Relaxed point defects in Mg5Au3 (I4/mcm)

Each is one defect in a periodic cell, named by the atoms that it adds and removes. Nearby atoms may have rearranged, and its site needn't be the most stable one. Unless it was free, the lattice is the bulk crystal's, which may come from another functional.

One Mg vacancy (Au18Mg29), relaxed in r2SCAN:
47
Lattice="0 10.5863 0 5.2932 -5.2932 8.0167 21.1726 0 16.0334" pbc="T T T"
Au 1.786 3.507 2.473
Mg 2.977 6.15 2.644
Mg 2.357 0.82 2.692
Au 3.623 8.916 2.794
Au 5.293 5.293 4.011
Mg 5.293 0 4.234
Mg 6.159 2.961 5.385
Mg 4.427 7.625 5.385
Au 6.973 8.906 5.618
Au 5.293 5.293 6.678
Mg 5.293 0 7.236
Au 8.916 6.963 7.895
Mg 6.15 -2.977 8.045
Mg 8.27 -0.856 8.045
Mg 9.766 2.357 7.997
Mg 7.65 4.473 7.997
Au 7.079 1.786 8.216
Au 10.586 0 9.353
Mg 10.586 5.293 9.353
Mg 9.766 -2.357 10.708
Mg 12.902 -0.856 10.66
Mg 11.407 2.357 10.708
Mg 13.523 4.473 10.708
Au 12.256 6.963 10.81
Au 15.879 5.293 12.027
Au 14.2 -1.68 13.087
Mg 12.919 0.866 13.321
Mg 15.014 2.961 13.321
Mg 16.745 7.625 13.321
Mg 13.547 6.159 13.402
Mg 15.879 0 14.472
Au 15.879 5.293 14.695
Au 17.549 -1.67 15.912
Mg 18.816 0.82 16.014
Mg 16.7 2.937 16.014
Mg 18.195 6.15 16.062
Mg 20.316 8.27 16.062
Au 19.387 3.507 16.232
Au 21.173 0 17.37
Au 19.387 -3.507 18.507
Mg 22.029 -2.316 18.677
Mg 20.316 2.316 18.677
Mg 21.173 5.293 19.486
Au 22.852 -3.613 21.104
Mg 24.134 4.427 21.337
Mg 23.505 -0.866 21.418
Au 24.786 1.68 21.652
